Relaxed point defects in BaCaSn (Pnma)

Each is one defect in a periodic cell, named by the atoms that it adds and removes. Nearby atoms may have rearranged, and its site needn't be the most stable one. Unless it was free, the lattice is the bulk crystal's, which may come from another functional.

Ba in place of one Sn atom (Ba17Ca16Sn15, charge +2, atomic moments summing to 0.7 μB), loosely relaxed in r2SCAN+rVV10:
48
Lattice="-8.8445 0 9.6075 -8.8445 0 -9.6075 -8.8445 -10.5929 0" pbc="T T T"
Ca -14.529 -6.579 -8.924
Ba -17.518 -9.256 -8.037
Ba -13.056 -4.007 -6.501
Sn -15.708 -6.553 -5.934
Sn -6.871 -1.374 -5.896
Ca -10.103 -1.323 -5.55
Ca -16.443 -9.24 -4.575
Ca -16.393 -3.992 -4.12
Ca -7.543 -3.979 -4.123
Sn -10.852 -4.014 -3.765
Sn -19.491 -9.276 -3.679
Ba -4.527 -1.396 -3.15
Ba -13.41 -6.597 -3.11
Ba -13.44 -1.319 -3.021
Ba -9.011 -6.608 -1.756
Ba -18.039 -6.389 -1.793
Ba -9.275 -1.649 -1.838
Ba -16.155 -9.399 -1.266
Sn -24.004 -9.261 -1.031
Sn -15.262 -4.036 -1.044
Sn -6.412 -3.86 -1.045
Ca -20.719 -9.265 -0.659
Ca -11.925 -9.257 -0.712
Ca -12.054 -4.027 -0.656
Ca -14.518 -1.338 0.703
Ca -14.536 -6.559 0.872
Sn -11.301 -6.648 1.034
Ca -5.675 -1.446 0.95
Sn -2.467 -1.294 1.031
Sn -20.143 -6.587 1.064
Sn -11.285 -1.362 1.063
Ba -17.514 -3.997 1.742
Ba -8.67 -3.94 1.746
Ba -17.597 -9.28 1.974
Ba -21.94 -9.253 3.059
Ba -13.064 -3.974 3.096
Ba -13.056 -9.261 3.156
Sn -15.695 -6.618 3.865
Sn -6.867 -1.321 3.885
Ca -18.947 -6.601 4.124
Ca -10.103 -6.612 4.065
Ca -10.115 -1.349 4.137
Ca -16.388 -9.268 5.582
Sn -19.653 -9.271 5.833
Sn -10.822 -3.969 5.854
Ba -13.427 -6.633 6.595
Ba -8.993 -1.341 7.851
Ca -12.027 -3.924 8.944

Ba in place of one Sn atom (Ba17Ca16Sn15, charge +4), relaxed in r2SCAN+rVV10:
48
Lattice="-8.8445 0 9.6075 -8.8445 0 -9.6075 -8.8445 -10.5929 0" pbc="T T T"
Ca -14.507 -6.621 -8.941
Ba -17.491 -9.281 -7.99
Ba -13.021 -4.025 -6.532
Sn -15.688 -6.582 -5.893
Sn -6.855 -1.372 -5.899
Ca -10.094 -1.331 -5.578
Ca -16.425 -9.275 -4.434
Ca -7.517 -4.022 -4.185
Ca -16.368 -3.943 -4.19
Sn -10.842 -3.987 -3.776
Sn -19.488 -9.274 -3.68
Ba -13.392 -6.567 -3.105
Ba -4.568 -1.377 -3.09
Ba -13.415 -1.322 -3.08
Ba -18.06 -6.252 -1.937
Ba -9.183 -1.668 -1.936
Ba -8.998 -6.63 -1.763
Sn -15.237 -4.015 -1.108
Sn -6.393 -3.953 -1.09
Sn -24.008 -9.283 -1.024
Ca -20.757 -9.282 -0.696
Ca -11.943 -9.274 -0.728
Ca -11.992 -4.001 -0.696
Ba -16.551 -9.181 -0.565
Ca -14.498 -1.349 0.667
Ca -14.392 -6.374 0.864
Ca -5.597 -1.549 0.852
Sn -20.035 -6.655 1.002
Sn -11.261 -6.658 0.998
Sn -11.191 -1.331 1.003
Sn -2.442 -1.314 1.008
Ba -17.483 -3.997 1.694
Ba -8.644 -3.973 1.696
Ba -18.021 -9.288 2.532
Ba -22.027 -9.268 3.039
Ba -13.047 -9.282 3.111
Ba -13.03 -3.919 3.101
Sn -15.711 -6.688 3.74
Sn -6.864 -1.284 3.753
Ca -10.098 -6.632 4.029
Ca -18.979 -6.499 4.154
Ca -10.145 -1.462 4.165
Ca -16.323 -9.286 5.626
Sn -19.657 -9.284 5.794
Sn -10.855 -3.974 5.829
Ba -13.43 -6.651 6.538
Ba -9.004 -1.329 7.851
Ca -12.014 -3.944 8.911

Ba in place of one Sn atom (Ba17Ca16Sn15, charge -2, atomic moments summing to 1.2 μB), loosely relaxed in r2SCAN+rVV10:
48
Lattice="-8.8445 0 9.6075 -8.8445 0 -9.6075 -8.8445 -10.5929 0" pbc="T T T"
Ca -14.505 -6.627 -8.913
Ba -17.526 -9.277 -8.041
Ba -13.068 -4.002 -6.505
Sn -15.739 -6.548 -5.955
Sn -6.878 -1.413 -5.977
Ca -10.085 -1.346 -5.549
Ca -16.418 -9.287 -4.532
Ca -16.384 -3.988 -4.109
Ca -7.519 -3.957 -4.109
Sn -10.811 -4.007 -3.779
Sn -19.526 -9.273 -3.748
Ba -13.47 -6.68 -3.102
Ba -4.657 -1.254 -3.096
Ba -13.401 -1.335 -3.037
Ba -9.132 -1.554 -1.795
Ba -8.976 -6.582 -1.742
Ba -17.954 -6.41 -1.746
Ba -16.218 -9.319 -1.164
Sn -23.975 -9.264 -1.052
Sn -15.203 -3.928 -1.062
Sn -6.363 -3.992 -1.031
Ca -20.638 -9.269 -0.662
Ca -11.991 -9.265 -0.669
Ca -12.006 -4.01 -0.699
Ca -14.486 -1.314 0.683
Ca -14.557 -6.61 0.768
Ca -5.65 -1.369 0.804
Sn -11.265 -6.617 1.032
Sn -2.408 -1.326 1.039
Sn -20.15 -6.578 1.079
Sn -11.278 -1.36 1.077
Ba -17.471 -4.056 1.694
Ba -8.645 -3.897 1.698
Ba -17.598 -9.256 1.952
Ba -21.914 -9.252 3.118
Ba -13.053 -9.254 3.131
Ba -13.084 -3.955 3.086
Sn -15.677 -6.593 3.869
Sn -6.838 -1.331 3.855
Ca -18.932 -6.606 4.126
Ca -10.099 -6.599 4.072
Ca -10.122 -1.318 4.14
Ca -16.364 -9.261 5.555
Sn -10.816 -3.95 5.849
Sn -19.592 -9.258 5.869
Ba -13.392 -6.605 6.594
Ba -8.972 -1.354 7.858
Ca -12.011 -3.916 8.915

Ba in place of one Sn atom (Ba17Ca16Sn15, charge +3, atomic moments summing to 0.3 μB), loosely relaxed in r2SCAN+rVV10:
48
Lattice="-8.8445 0 9.6075 -8.8445 0 -9.6075 -8.8445 -10.5929 0" pbc="T T T"
Ca -14.512 -6.628 -8.924
Ba -17.496 -9.283 -7.977
Ba -13.026 -4.026 -6.534
Sn -6.856 -1.403 -5.951
Sn -15.683 -6.617 -5.854
Ca -10.087 -1.341 -5.578
Ca -16.436 -9.354 -4.395
Ca -7.524 -4.011 -4.172
Ca -16.373 -3.949 -4.184
Sn -10.83 -3.974 -3.771
Sn -19.528 -9.269 -3.714
Ba -13.374 -6.565 -3.077
Ba -13.412 -1.319 -3.085
Ba -4.646 -1.337 -3.058
Ba -18.078 -6.275 -1.922
Ba -9.125 -1.573 -1.907
Ba -8.996 -6.618 -1.751
Sn -15.24 -4.033 -1.111
Sn -6.401 -3.976 -1.068
Sn -24.012 -9.283 -1.03
Ca -20.746 -9.29 -0.707
Ca -11.974 -9.257 -0.708
Ca -11.984 -3.992 -0.693
Ba -16.405 -9.12 -0.646
Ca -14.503 -1.366 0.647
Ca -14.382 -6.416 0.848
Ca -5.598 -1.537 0.837
Sn -20.057 -6.649 1.003
Sn -11.232 -6.639 1.007
Sn -11.223 -1.343 1.024
Sn -2.438 -1.32 1.013
Ba -17.479 -4.004 1.696
Ba -8.648 -3.962 1.708
Ba -17.991 -9.287 2.441
Ba -22.028 -9.282 3.032
Ba -13.039 -9.273 3.113
Ba -13.045 -3.937 3.077
Sn -15.702 -6.671 3.753
Sn -6.868 -1.286 3.756
Ca -10.091 -6.631 4.03
Ca -18.969 -6.505 4.154
Ca -10.161 -1.448 4.168
Ca -16.342 -9.281 5.602
Sn -19.665 -9.281 5.797
Sn -10.864 -3.975 5.832
Ba -13.43 -6.653 6.548
Ba -9.011 -1.325 7.854
Ca -12.032 -3.94 8.914

Ba in place of one Sn atom (Ba17Ca16Sn15, charge +1, atomic moments summing to 0.9 μB), relaxed in r2SCAN+rVV10:
48
Lattice="-8.8445 0 9.6075 -8.8445 0 -9.6075 -8.8445 -10.5929 0" pbc="T T T"
Ca -14.528 -6.572 -8.924
Ba -17.544 -9.259 -8.045
Ba -13.062 -4.003 -6.496
Sn -15.718 -6.545 -5.947
Sn -6.857 -1.39 -5.902
Ca -10.089 -1.332 -5.549
Ca -16.44 -9.248 -4.554
Ca -16.396 -3.98 -4.117
Ca -7.533 -3.98 -4.119
Sn -10.849 -4.022 -3.767
Sn -19.51 -9.28 -3.697
Ba -13.447 -6.6 -3.113
Ba -4.548 -1.375 -3.122
Ba -13.443 -1.326 -3.03
Ba -17.985 -6.421 -1.783
Ba -9.298 -1.656 -1.843
Ba -9.033 -6.611 -1.743
Ba -16.133 -9.52 -1.15
Sn -15.251 -3.989 -1.055
Sn -24.01 -9.246 -1.036
Sn -6.401 -3.847 -1.041
Ca -20.725 -9.26 -0.667
Ca -12.036 -9.271 -0.681
Ca -12.054 -4.029 -0.663
Ca -14.524 -1.326 0.698
Ca -14.535 -6.589 0.812
Ca -5.609 -1.395 0.917
Sn -11.289 -6.64 1.044
Sn -2.404 -1.32 1.044
Sn -20.143 -6.591 1.054
Sn -11.29 -1.347 1.053
Ba -17.499 -4.01 1.727
Ba -8.658 -3.906 1.725
Ba -17.617 -9.271 1.991
Ba -21.925 -9.254 3.054
Ba -13.076 -3.981 3.089
Ba -13.035 -9.253 3.166
Sn -15.696 -6.619 3.855
Sn -6.867 -1.312 3.866
Ca -18.959 -6.604 4.122
Ca -10.096 -6.607 4.067
Ca -10.125 -1.34 4.137
Ca -16.396 -9.266 5.577
Sn -19.661 -9.267 5.852
Sn -10.82 -3.971 5.854
Ba -13.411 -6.619 6.581
Ba -9.005 -1.334 7.861
Ca -12.01 -3.919 8.938

Ba in place of one Sn atom (Ba17Ca16Sn15, charge -1, atomic moments summing to 0.9 μB), relaxed in r2SCAN+rVV10:
48
Lattice="-8.8445 0 9.6075 -8.8445 0 -9.6075 -8.8445 -10.5929 0" pbc="T T T"
Ca -14.518 -6.596 -8.926
Ba -17.539 -9.281 -8.054
Ba -13.053 -3.99 -6.51
Sn -15.719 -6.564 -5.957
Sn -6.852 -1.418 -5.975
Ca -10.065 -1.353 -5.547
Ca -16.402 -9.307 -4.534
Ca -16.376 -3.989 -4.109
Ca -7.516 -3.974 -4.12
Sn -10.805 -4.001 -3.768
Sn -19.501 -9.274 -3.727
Ba -13.47 -6.65 -3.092
Ba -4.606 -1.33 -3.123
Ba -13.411 -1.346 -3.039
Ba -9.14 -1.533 -1.801
Ba -9.015 -6.619 -1.739
Ba -17.983 -6.387 -1.747
Ba -16.142 -9.235 -1.182
Sn -23.98 -9.247 -1.051
Sn -15.203 -3.923 -1.066
Sn -6.378 -3.923 -1.026
Ca -20.67 -9.274 -0.676
Ca -12.057 -9.281 -0.675
Ca -12.006 -4.011 -0.687
Ca -14.486 -1.319 0.675
Ca -14.564 -6.596 0.78
Ca -5.645 -1.345 0.847
Sn -11.278 -6.638 1.04
Sn -2.407 -1.322 1.044
Sn -20.156 -6.59 1.068
Sn -11.274 -1.357 1.065
Ba -17.467 -4.063 1.692
Ba -8.643 -3.908 1.717
Ba -17.592 -9.266 1.94
Ba -21.912 -9.25 3.088
Ba -13.076 -3.988 3.066
Ba -13.032 -9.254 3.156
Sn -15.675 -6.604 3.873
Sn -6.85 -1.33 3.867
Ca -18.942 -6.597 4.124
Ca -10.082 -6.609 4.081
Ca -10.118 -1.319 4.13
Ca -16.375 -9.266 5.563
Sn -10.816 -3.945 5.843
Sn -19.632 -9.261 5.864
Ba -13.387 -6.62 6.59
Ba -8.989 -1.352 7.873
Ca -12.01 -3.918 8.934

Ba in place of one Sn atom (Ba17Ca16Sn15, charge -3, atomic moments summing to 0.3 μB), loosely relaxed in r2SCAN+rVV10:
48
Lattice="-8.8445 0 9.6075 -8.8445 0 -9.6075 -8.8445 -10.5929 0" pbc="T T T"
Ca -14.509 -6.622 -8.933
Ba -17.556 -9.255 -8.055
Ba -13.086 -3.988 -6.516
Sn -15.755 -6.564 -6
Sn -6.895 -1.401 -5.944
Ca -10.098 -1.327 -5.528
Ca -16.416 -9.252 -4.497
Ca -16.391 -4.014 -4.099
Ca -7.538 -3.955 -4.095
Sn -10.827 -4.019 -3.776
Sn -19.534 -9.27 -3.722
Ba -13.475 -6.653 -3.122
Ba -4.634 -1.293 -3.11
Ba -13.405 -1.358 -3.023
Ba -9.153 -1.547 -1.751
Ba -9.017 -6.581 -1.726
Ba -17.98 -6.449 -1.732
Ba -16.201 -9.35 -1.221
Sn -15.219 -3.949 -1.05
Sn -23.982 -9.276 -1.047
Sn -6.358 -4 -1.037
Ca -12.029 -4.027 -0.687
Ca -20.667 -9.28 -0.649
Ca -12.096 -9.281 -0.648
Ca -14.526 -1.325 0.699
Ca -14.575 -6.648 0.779
Ca -5.698 -1.339 0.82
Sn -11.278 -6.624 1.046
Sn -20.167 -6.586 1.092
Sn -11.334 -1.371 1.093
Sn -2.421 -1.331 1.052
Ba -17.506 -4.048 1.709
Ba -8.637 -3.859 1.689
Ba -17.576 -9.323 1.899
Ba -21.918 -9.267 3.115
Ba -13.073 -9.252 3.14
Ba -13.1 -3.983 3.079
Sn -15.698 -6.594 3.872
Sn -6.852 -1.331 3.902
Ca -18.94 -6.632 4.12
Ca -10.091 -6.607 4.083
Ca -10.125 -1.318 4.142
Ca -16.383 -9.26 5.566
Sn -10.817 -3.953 5.843
Sn -19.61 -9.274 5.892
Ba -13.392 -6.608 6.585
Ba -8.996 -1.343 7.863
Ca -12.008 -3.919 8.928

Ca in place of one Sn atom (Ba16Ca17Sn15, charge +2, atomic moments summing to 0.5 μB), loosely relaxed in r2SCAN+rVV10:
48
Lattice="-8.8445 0 9.6075 -8.8445 0 -9.6075 -8.8445 -10.5929 0" pbc="T T T"
Ca -14.532 -6.62 -8.912
Ba -17.479 -9.274 -7.969
Ba -13.069 -4.031 -6.506
Sn -15.718 -6.589 -5.884
Sn -6.887 -1.364 -5.872
Ca -10.145 -1.335 -5.559
Ca -16.559 -9.267 -4.492
Ca -16.403 -3.991 -4.135
Ca -7.561 -3.983 -4.13
Sn -10.828 -3.995 -3.781
Sn -19.637 -9.277 -3.731
Ba -13.337 -6.496 -3.114
Ba -4.505 -1.473 -3.133
Ba -13.461 -1.313 -3.055
Ba -8.977 -6.585 -1.784
Ba -17.973 -6.476 -1.82
Ba -9.148 -1.494 -1.836
Ca -15.311 -9.298 -1.177
Sn -15.242 -3.98 -1.062
Sn -6.405 -3.958 -1.058
Sn -24.071 -9.275 -1.04
Ca -20.811 -9.279 -0.68
Ca -11.705 -9.284 -0.684
Ca -12.013 -3.959 -0.678
Ca -14.531 -1.337 0.703
Ca -14.539 -6.442 0.878
Ca -5.695 -1.524 0.891
Sn -20.134 -6.638 1.041
Sn -11.311 -6.632 0.999
Sn -11.29 -1.338 1.043
Sn -2.469 -1.344 1.008
Ba -17.513 -4.016 1.729
Ba -8.681 -3.963 1.743
Ba -17.507 -9.285 1.804
Ba -21.953 -9.266 3.097
Ba -13.123 -9.276 3.069
Ba -13.077 -3.948 3.078
Sn -15.725 -6.634 3.839
Sn -6.885 -1.324 3.837
Ca -10.146 -6.624 4.047
Ca -18.949 -6.636 4.085
Ca -10.107 -1.33 4.09
Ca -16.428 -9.282 5.544
Sn -19.693 -9.283 5.841
Sn -10.822 -3.977 5.827
Ba -13.465 -6.655 6.568
Ba -8.968 -1.383 7.829
Ca -12.012 -3.994 8.929

Ca in place of one Sn atom (Ba16Ca17Sn15, charge +4), relaxed in r2SCAN+rVV10:
48
Lattice="-8.8445 0 9.6075 -8.8445 0 -9.6075 -8.8445 -10.5929 0" pbc="T T T"
Ca -14.537 -6.619 -8.913
Ba -17.456 -9.286 -7.941
Ba -13.046 -4.045 -6.503
Sn -15.718 -6.609 -5.861
Sn -6.884 -1.359 -5.876
Ca -10.151 -1.327 -5.558
Ca -16.561 -9.283 -4.475
Ca -16.411 -3.997 -4.164
Ca -7.555 -3.976 -4.153
Sn -10.816 -3.964 -3.782
Sn -19.633 -9.281 -3.727
Ba -13.286 -6.453 -3.134
Ba -4.47 -1.5 -3.12
Ba -13.453 -1.308 -3.076
Ba -8.951 -6.568 -1.779
Ba -18.03 -6.455 -1.834
Ba -9.167 -1.497 -1.816
Ca -15.187 -9.221 -1.172
Sn -15.253 -4.03 -1.103
Sn -6.416 -3.941 -1.069
Sn -24.086 -9.285 -1.043
Ca -20.821 -9.284 -0.681
Ca -11.544 -9.283 -0.726
Ca -12.001 -3.95 -0.689
Ca -14.529 -1.358 0.691
Ca -14.491 -6.338 0.914
Ca -5.67 -1.599 0.909
Sn -11.325 -6.651 0.972
Sn -20.137 -6.636 1.044
Sn -2.495 -1.323 0.991
Sn -11.294 -1.348 1.054
Ba -17.544 -4 1.72
Ba -8.711 -3.975 1.733
Ba -17.743 -9.292 1.974
Ba -21.983 -9.274 3.07
Ba -13.094 -9.281 3.071
Ba -13.054 -3.915 3.119
Sn -15.73 -6.653 3.796
Sn -6.902 -1.308 3.79
Ca -10.162 -6.642 4.047
Ca -18.966 -6.584 4.105
Ca -10.14 -1.382 4.117
Ca -16.426 -9.289 5.56
Sn -19.698 -9.285 5.793
Sn -10.826 -4.002 5.837
Ba -13.464 -6.665 6.56
Ba -8.959 -1.408 7.832
Ca -12.02 -4.002 8.923

Ca in place of one Sn atom (Ba16Ca17Sn15, charge -2, atomic moments summing to 0.5 μB), relaxed in r2SCAN+rVV10:
48
Lattice="-8.8445 0 9.6075 -8.8445 0 -9.6075 -8.8445 -10.5929 0" pbc="T T T"
Ca -14.527 -6.622 -8.922
Ba -17.53 -9.276 -7.992
Ba -13.073 -4.053 -6.472
Sn -15.754 -6.57 -5.939
Sn -6.919 -1.368 -5.942
Ca -10.141 -1.348 -5.56
Ca -16.484 -9.262 -4.39
Ca -16.389 -4.005 -4.115
Ca -7.555 -3.935 -4.109
Sn -19.674 -9.282 -3.806
Sn -10.812 -3.991 -3.762
Ba -13.475 -6.655 -3.053
Ba -4.614 -1.299 -3.113
Ba -13.412 -1.326 -3.047
Ba -9 -6.587 -1.764
Ba -17.959 -6.523 -1.795
Ba -9.116 -1.4 -1.793
Sn -6.393 -4.002 -1.055
Sn -15.224 -3.934 -1.062
Sn -24.016 -9.266 -1.04
Ca -15.536 -9.276 -1.049
Ca -20.691 -9.265 -0.671
Ca -11.936 -9.28 -0.674
Ca -11.994 -3.969 -0.701
Ca -14.517 -1.324 0.698
Ca -14.475 -6.476 0.816
Ca -5.66 -1.472 0.811
Sn -11.236 -6.604 1.016
Sn -2.413 -1.367 1.021
Sn -20.162 -6.594 1.067
Sn -11.31 -1.357 1.076
Ba -17.513 -4.033 1.697
Ba -8.681 -3.94 1.718
Ba -17.526 -9.266 1.869
Ba -13.108 -9.266 3.046
Ba -21.94 -9.241 3.133
Ba -13.076 -3.892 3.124
Sn -15.708 -6.587 3.843
Sn -6.853 -1.34 3.847
Ca -10.142 -6.609 4.049
Ca -18.949 -6.623 4.12
Ca -10.104 -1.308 4.121
Ca -16.382 -9.266 5.538
Sn -10.807 -3.964 5.828
Sn -19.61 -9.272 5.862
Ba -13.416 -6.615 6.56
Ba -8.991 -1.346 7.853
Ca -12.012 -3.961 8.899

Ca in place of one Sn atom (Ba16Ca17Sn15, charge +3, atomic moments summing to 0.3 μB), loosely relaxed in r2SCAN+rVV10:
48
Lattice="-8.8445 0 9.6075 -8.8445 0 -9.6075 -8.8445 -10.5929 0" pbc="T T T"
Ca -14.542 -6.623 -8.909
Ba -17.459 -9.287 -7.931
Ba -13.06 -4.021 -6.519
Sn -15.728 -6.603 -5.859
Sn -6.89 -1.353 -5.869
Ca -10.157 -1.331 -5.548
Ca -16.554 -9.276 -4.449
Ca -16.41 -3.988 -4.146
Ca -7.559 -3.982 -4.149
Sn -10.82 -3.98 -3.784
Sn -19.64 -9.28 -3.731
Ba -13.309 -6.459 -3.096
Ba -4.478 -1.504 -3.103
Ba -13.464 -1.315 -3.07
Ba -8.958 -6.564 -1.788
Ba -17.98 -6.478 -1.789
Ba -9.129 -1.475 -1.794
Ca -15.194 -9.24 -1.136
Sn -15.246 -3.964 -1.087
Sn -6.413 -3.99 -1.079
Sn -24.094 -9.28 -1.042
Ca -20.826 -9.282 -0.682
Ca -11.538 -9.283 -0.712
Ca -12.009 -3.943 -0.69
Ca -14.531 -1.344 0.697
Ca -14.552 -6.352 0.872
Ca -5.718 -1.617 0.891
Sn -20.146 -6.637 1.047
Sn -11.345 -6.645 0.981
Sn -2.504 -1.328 0.998
Sn -11.298 -1.343 1.052
Ba -17.542 -3.996 1.725
Ba -8.702 -3.974 1.726
Ba -17.59 -9.294 1.797
Ba -21.964 -9.274 3.064
Ba -13.088 -9.278 3.083
Ba -13.067 -3.928 3.102
Sn -15.725 -6.652 3.807
Sn -6.899 -1.318 3.811
Ca -18.955 -6.613 4.088
Ca -10.168 -6.635 4.055
Ca -10.126 -1.358 4.102
Ca -16.442 -9.288 5.543
Sn -19.714 -9.283 5.807
Sn -10.824 -3.993 5.835
Ba -13.461 -6.657 6.559
Ba -8.952 -1.412 7.826
Ca -12.023 -4.006 8.926

Ca in place of one Sn atom (Ba16Ca17Sn15, charge +1, atomic moments summing to 0.2 μB), relaxed in r2SCAN+rVV10:
48
Lattice="-8.8445 0 9.6075 -8.8445 0 -9.6075 -8.8445 -10.5929 0" pbc="T T T"
Ca -14.54 -6.621 -8.919
Ba -17.502 -9.282 -7.989
Ba -13.067 -4 -6.537
Sn -15.73 -6.565 -5.909
Sn -6.886 -1.369 -5.871
Ca -10.133 -1.35 -5.545
Ca -16.534 -9.251 -4.506
Ca -16.401 -3.989 -4.135
Ca -7.565 -3.976 -4.122
Sn -10.832 -4.008 -3.777
Sn -19.622 -9.275 -3.733
Ba -13.356 -6.521 -3.1
Ba -4.498 -1.449 -3.137
Ba -13.448 -1.322 -3.055
Ba -8.994 -6.588 -1.772
Ba -17.97 -6.492 -1.807
Ba -9.142 -1.453 -1.801
Ca -15.389 -9.276 -1.181
Sn -15.232 -3.98 -1.065
Sn -6.39 -3.966 -1.068
Sn -24.064 -9.28 -1.042
Ca -20.797 -9.282 -0.671
Ca -11.783 -9.339 -0.66
Ca -12.005 -3.964 -0.682
Ca -14.54 -1.343 0.707
Ca -5.672 -1.464 0.823
Ca -14.544 -6.472 0.872
Sn -20.147 -6.633 1.043
Sn -11.297 -6.633 0.991
Sn -2.417 -1.384 1.036
Sn -11.321 -1.351 1.058
Ba -17.522 -4.009 1.721
Ba -8.668 -3.939 1.704
Ba -17.559 -9.304 1.855
Ba -21.939 -9.277 3.086
Ba -13.087 -9.278 3.071
Ba -13.071 -3.94 3.106
Sn -15.717 -6.624 3.848
Sn -6.868 -1.326 3.822
Ca -10.148 -6.609 4.042
Ca -18.945 -6.64 4.083
Ca -10.111 -1.335 4.096
Ca -16.418 -9.28 5.536
Sn -19.677 -9.288 5.85
Sn -10.812 -3.979 5.833
Ba -13.442 -6.65 6.562
Ba -8.986 -1.385 7.845
Ca -12.006 -3.987 8.922

Ca in place of one Sn atom (Ba16Ca17Sn15, charge -1, atomic moments summing to 0.3 μB), relaxed in r2SCAN+rVV10:
48
Lattice="-8.8445 0 9.6075 -8.8445 0 -9.6075 -8.8445 -10.5929 0" pbc="T T T"
Ca -14.538 -6.62 -8.911
Ba -17.506 -9.286 -7.957
Ba -13.069 -4.031 -6.498
Sn -15.749 -6.569 -5.916
Sn -6.911 -1.37 -5.917
Ca -10.142 -1.34 -5.563
Ca -16.475 -9.27 -4.376
Ca -16.406 -3.991 -4.115
Ca -7.561 -3.959 -4.117
Sn -19.675 -9.274 -3.802
Sn -10.822 -3.994 -3.769
Ba -13.428 -6.614 -3.098
Ba -4.594 -1.318 -3.098
Ba -13.43 -1.313 -3.044
Ba -8.976 -6.595 -1.768
Ba -17.961 -6.511 -1.789
Ba -9.126 -1.423 -1.801
Sn -6.397 -3.98 -1.062
Sn -15.24 -3.945 -1.062
Sn -24.024 -9.261 -1.028
Ca -15.541 -9.27 -0.981
Ca -20.702 -9.261 -0.665
Ca -11.887 -9.274 -0.71
Ca -12.01 -3.973 -0.699
Ca -14.529 -1.326 0.703
Ca -14.502 -6.461 0.827
Ca -5.656 -1.496 0.842
Sn -11.261 -6.611 1.007
Sn -2.415 -1.351 1.007
Sn -20.168 -6.597 1.072
Sn -11.311 -1.351 1.071
Ba -17.506 -4.02 1.703
Ba -8.679 -3.942 1.705
Ba -17.54 -9.272 1.885
Ba -13.116 -9.265 3.025
Ba -21.961 -9.256 3.121
Ba -13.084 -3.909 3.106
Sn -15.699 -6.596 3.842
Sn -6.848 -1.34 3.848
Ca -18.937 -6.617 4.109
Ca -10.143 -6.604 4.052
Ca -10.093 -1.317 4.109
Ca -16.364 -9.271 5.542
Sn -19.597 -9.272 5.832
Sn -10.824 -3.957 5.828
Ba -13.43 -6.642 6.557
Ba -8.97 -1.345 7.84
Ca -12.013 -3.963 8.906

One Sn vacancy (Ba32Ca32Sn31, charge +2), relaxed in r2SCAN+rVV10:
95
Lattice="8.8445 -10.5929 9.6075 -8.8445 -10.5929 9.6075 8.8445 -10.5929 -9.6075" pbc="T T T"
Ca 7.573 -11.913 -5.502
Ca 10.134 -14.581 -4.103
Sn 6.878 -14.565 -3.758
Sn 6.944 -9.266 -3.721
Ba 13.083 -17.224 -3.052
Ba 4.225 -17.217 -3.042
Ba 4.216 -11.915 -3.035
Ba 4.216 -6.619 -3.035
Ba 8.582 -12.03 -1.787
Ba 8.654 -17.228 -1.736
Sn 2.447 -19.861 -1.017
Sn 11.301 -19.86 -1.014
Sn 2.44 -14.564 -1.015
Sn 11.296 -14.523 -1.017
Sn 2.445 -9.267 -1.025
Sn 2.44 -3.971 -1.016
Ca 5.697 -19.861 -0.69
Ca 14.548 -19.861 -0.692
Ca 5.684 -14.58 -0.691
Ca 5.701 -9.267 -0.7
Ca 3.139 -17.215 0.717
Ca 11.985 -17.207 0.72
Ca 3.144 -11.91 0.706
Ca 3.143 -6.624 0.706
Sn 6.389 -17.212 1.036
Sn 6.408 -11.908 1.023
Ba 0.175 -19.859 1.74
Ba 9.032 -19.859 1.744
Ba 0.185 -14.563 1.765
Ba 9.016 -14.568 1.756
Ba 0.204 -9.266 1.768
Ba 0.184 -3.97 1.764
Ba 4.615 -14.549 3.038
Ba 4.61 -19.86 3.051
Ba 13.465 -19.859 3.097
Ba 4.601 -9.267 3.06
Sn 1.978 -22.504 3.808
Sn 10.807 -22.503 3.788
Sn 1.979 -17.213 3.809
Sn 10.807 -17.215 3.787
Sn 1.965 -11.912 3.771
Sn 1.965 -6.621 3.771
Ca 7.564 -22.503 4.099
Ca -1.27 -17.211 4.106
Ca 7.563 -17.214 4.097
Ca -1.282 -11.912 4.115
Ca 7.553 -11.923 4.113
Ca -1.282 -6.62 4.115
Ca 10.122 -25.164 5.508
Ca 1.293 -19.859 5.465
Ca 10.1 -19.86 5.52
Ca 10.122 -14.557 5.508
Ca 1.293 -14.545 5.505
Ca 1.285 -9.267 5.517
Sn 6.869 -25.155 5.841
Sn -1.965 -14.561 5.85
Sn 6.868 -14.566 5.84
Sn 6.873 -9.268 5.827
Sn 6.822 -19.858 5.869
Sn -1.959 -9.267 5.859
Ba 4.324 -22.622 6.518
Ba 4.325 -17.099 6.518
Ba -4.619 -11.91 6.566
Ba 4.239 -11.902 6.556
Ba -0.262 -17.095 7.82
Ba 8.66 -27.808 7.87
Ba 8.679 -22.521 7.873
Ba 8.679 -17.2 7.873
Ba -0.19 -11.9 7.872
Ba 8.661 -11.914 7.869
Sn 2.453 -14.602 8.592
Ca 5.71 -25.174 8.931
Ca 5.776 -19.86 8.927
Ca -3.162 -14.548 8.915
Ca 5.712 -14.547 8.931
Ca -5.706 -11.912 10.325
Ca 3.141 -11.919 10.328
Ca 3.158 -22.552 10.373
Ca 3.158 -17.168 10.373
Sn 6.362 -22.488 10.634
Sn -2.436 -17.219 10.631
Sn 6.361 -17.234 10.636
Sn -2.455 -11.916 10.644
Sn 6.393 -27.809 10.654
Sn 6.394 -11.913 10.653
Ba 0.119 -19.86 11.38
Ba 0.171 -14.558 11.363
Ba -4.229 -14.578 12.646
Ba 4.611 -25.186 12.698
Ba 4.63 -19.86 12.74
Ba 4.61 -14.533 12.696
Sn 1.959 -22.49 13.374
Sn 1.957 -17.229 13.371
Ca -1.291 -17.203 13.722
Ca 1.275 -19.86 15.127
